Relaxed surfaces of Co2CuSe2 (P-4m2)

Miller indices refer to the conventional cell with roughly a = 3.8 Å, c = 5.8 Å. A slab's termination, or an adsorbate's site, needn't be the most stable one. Unless it was free, the lattice is the bulk crystal's, which may come from another functional.

A (101) slab (16 Co, 8 Cu and 16 Se atoms), relaxed in r2SCAN with the first 20 atoms held:
40
Lattice="3.793 0 0 0 14.2985 0 0 0 25.3931" pbc="T T F"
Co 0 5.137 10.285
Co 0 12.286 10.285
Se 0 2.832 11.08
Se 1.897 6.436 11.098
Se 0 9.981 11.08
Se 1.897 13.585 11.098
Cu 0 0.556 11.893
Co 1.897 4.131 11.893
Cu 0 7.705 11.893
Co 1.897 11.28 11.893
Co 0 3.125 13.5
Co 0 10.274 13.5
Se 0 0.82 14.295
Se 1.897 4.423 14.313
Se 0 7.969 14.295
Se 1.897 11.572 14.313
Co 1.897 2.118 15.108
Cu 0 5.693 15.108
Co 1.897 9.268 15.108
Cu 0 12.842 15.108
Se 1.897 1.333 7.843
Se 0 4.983 7.806
Se 1.897 8.482 7.843
Se 0 12.133 7.806
Cu 0 2.735 8.493
Cu 0 9.884 8.493
Co 1.897 6.185 8.619
Co 1.897 13.334 8.619
Co 0 0.385 9.297
Co 0 7.535 9.297
Cu 0 3.576 16.512
Cu 0 10.725 16.512
Co 0 1.072 16.655
Co 0 8.221 16.655
Co 1.897 7.145 17.395
Co 1.897 14.294 17.395
Se 0 5.744 17.593
Se 0 12.893 17.593
Se 1.897 2.34 17.659
Se 1.897 9.489 17.659

A (100) slab (12 Co, 6 Cu and 12 Se atoms), relaxed in r2SCAN with the first 14 atoms held:
30
Lattice="3.793 0 0 0 12.1202 0 0 0 25.519" pbc="T T F"
Co 1.897 0 10.863
Se 0 4.528 10.863
Co 1.897 6.06 10.863
Se 0 10.588 10.863
Co 0 0 12.76
Se 1.897 1.532 12.76
Cu 0 3.03 12.76
Co 0 6.06 12.76
Se 1.897 7.592 12.76
Cu 0 9.09 12.76
Co 1.897 0 14.656
Se 0 4.528 14.656
Co 1.897 6.06 14.656
Se 0 10.588 14.656
Se 0 4.519 6.874
Co 1.897 5.444 7.853
Cu 0 2.842 8.479
Se 1.897 1.398 8.94
Se 1.897 7.674 8.869
Co 0 6.034 9
Cu 0 8.16 10.395
Co 0 1.601 10.65
Co 0 7.662 14.869
Cu 0 2.1 15.124
Co 0 12.094 16.519
Se 1.897 1.614 16.65
Se 1.897 7.459 16.579
Cu 0 8.903 17.04
Co 1.897 11.504 17.666
Se 0 10.579 18.646
